Relaxed point defects in HfGe2O6 (Pbcn)

Each is one defect in a periodic cell, named by the atoms that it adds and removes. Nearby atoms may have rearranged, and its site needn't be the most stable one. Unless it was free, the lattice is the bulk crystal's, which may come from another functional.

O in place of one Hf atom (Ge32Hf15O97, charge +2, atomic moments summing to 1.7 μB), loosely relaxed in r2SCAN:
144
Lattice="0 -10.4756 0 0 -5.2378 9.8947 -13.6885 0 0" pbc="T T T"
O -8.049 -10.114 0.149
O -8.075 -4.874 0.144
O -12.506 -2.228 0.249
O -5.72 -8.311 0.339
O -5.69 -3.08 0.349
O -1.142 -5.617 0.352
O -1.189 -0.396 0.48
O -10.465 -8.589 0.785
O -10.12 -5.94 0.806
O -10.412 -3.332 0.794
O -10.095 -0.701 0.77
Ge -4.539 -9.596 0.877
Ge -2.29 -6.964 0.876
Ge -4.555 -4.419 0.881
Ge -2.475 -1.885 0.948
Hf -6.866 -6.748 1.232
Hf -6.851 -1.503 1.247
Hf -13.659 -4.096 1.271
O -0.756 -9.846 1.356
Ge -9.177 -9.633 1.588
Ge -11.434 -7.04 1.583
Ge -9.16 -4.434 1.62
Ge -11.226 -1.86 1.628
O -3.575 -11.145 1.703
O -3.283 -8.514 1.663
O -3.601 -5.905 1.679
O -3.294 -3.342 1.724
O -8.004 -8.328 2.139
O -12.548 -5.657 2.132
O -7.996 -3.1 2.141
O -12.416 -10.987 2.151
O -5.609 -10.093 2.347
O -1.228 -2.225 2.33
O -5.636 -4.853 2.353
O -1.391 -7.306 2.468
O -8.083 -10.852 2.613
O -1.207 -10.063 2.606
O -8.066 -5.633 2.623
O -12.518 -8.08 2.71
O -12.441 -3.009 2.679
O -5.719 -7.39 2.816
O -5.708 -2.153 2.82
O -1.101 -4.734 2.856
O -10.201 -9.866 3.215
Ge -2.446 -8.547 3.345
O -10.39 -7.211 3.279
O -10.126 -4.616 3.276
O -10.366 -2.013 3.289
Ge -4.528 -11.335 3.362
Ge -4.558 -6.071 3.353
Ge -2.326 -3.504 3.388
Hf -6.85 -8.978 3.708
Hf -13.665 -6.384 3.705
Hf -6.854 -3.735 3.727
Hf -13.618 -11.709 3.773
Ge -11.384 -8.685 4.021
Ge -9.159 -11.344 4.074
O -3.532 -9.805 4.14
Ge -9.162 -6.127 4.077
Ge -11.334 -3.541 4.127
O -3.272 -12.437 4.158
O -3.373 -7.171 4.233
O -3.561 -4.582 4.185
O -12.593 -10.018 4.52
O -7.965 -12.626 4.616
O -7.972 -7.404 4.626
O -12.544 -4.782 4.74
O -5.595 -10.837 4.818
O -1.261 -8.245 4.784
O -5.623 -5.59 4.831
O -1.201 -2.96 4.795
O -12.437 -12.714 5.093
O -8.079 -10.093 5.068
O -8.084 -4.871 5.077
O -1.146 -10.924 5.189
O -12.5 -7.474 5.225
O -5.703 -8.318 5.286
O -1.114 -5.701 5.345
O -5.689 -3.067 5.288
O -10.116 -11.125 5.719
O -10.433 -8.562 5.737
O -10.39 -3.271 5.743
Ge -2.346 -12.203 5.815
Ge -4.515 -9.601 5.823
Ge -2.347 -6.97 5.829
O -10.123 -5.903 5.765
Ge -4.516 -4.359 5.845
Hf -6.831 -11.964 6.19
Hf -13.685 -9.339 6.165
Hf -6.83 -6.739 6.19
Hf -0.092 -4.044 6.214
Ge -11.349 -12.198 6.538
Ge -9.149 -9.628 6.545
Ge -9.139 -4.361 6.54
O -3.237 -13.753 6.631
O -3.556 -11.109 6.63
O -3.287 -8.495 6.64
Ge -11.245 -7.081 6.573
O -3.558 -5.879 6.663
O -7.948 -13.551 7.062
O -12.563 -10.909 7.055
O -7.982 -8.32 7.087
O -1.19 -12.721 7.218
O -1.22 -7.507 7.249
O -5.609 -10.095 7.284
O -12.417 -5.534 7.348
O -5.599 -4.844 7.306
O -12.432 -13.451 7.522
O -8.065 -10.843 7.562
O -12.491 -8.144 7.635
O -8.041 -5.617 7.553
O -1.151 -9.997 7.733
O -5.706 -12.633 7.758
O -5.69 -7.391 7.77
O -1.124 -4.8 7.851
O -10.346 -12.41 8.145
O -10.128 -9.812 8.207
O -10.38 -7.21 8.236
O -10.01 -4.515 8.22
Ge -2.33 -13.91 8.337
Ge -4.537 -11.334 8.295
Ge -2.363 -8.746 8.278
Ge -4.525 -6.077 8.31
Hf -6.854 -14.214 8.657
Hf -0.019 -11.607 8.688
Hf -6.838 -8.98 8.664
Hf -0.128 -6.523 8.682
O -12.285 -5.167 8.787
Ge -11.264 -13.852 8.962
Ge -9.163 -11.323 9.031
Ge -11.353 -8.733 9.033
Ge -9.125 -6.096 9.017
O -3.545 -15.046 9.138
O -3.306 -12.4 9.099
O -3.585 -9.799 9.117
O -3.242 -7.161 9.108
O -12.572 -9.975 9.549
O -8 -12.646 9.552
O -7.965 -7.408 9.558
O -1.215 -13.305 9.685
O -5.645 -10.846 9.751
O -1.237 -8.143 9.753
O -5.604 -5.616 9.779
O -12.347 -12.651 9.889
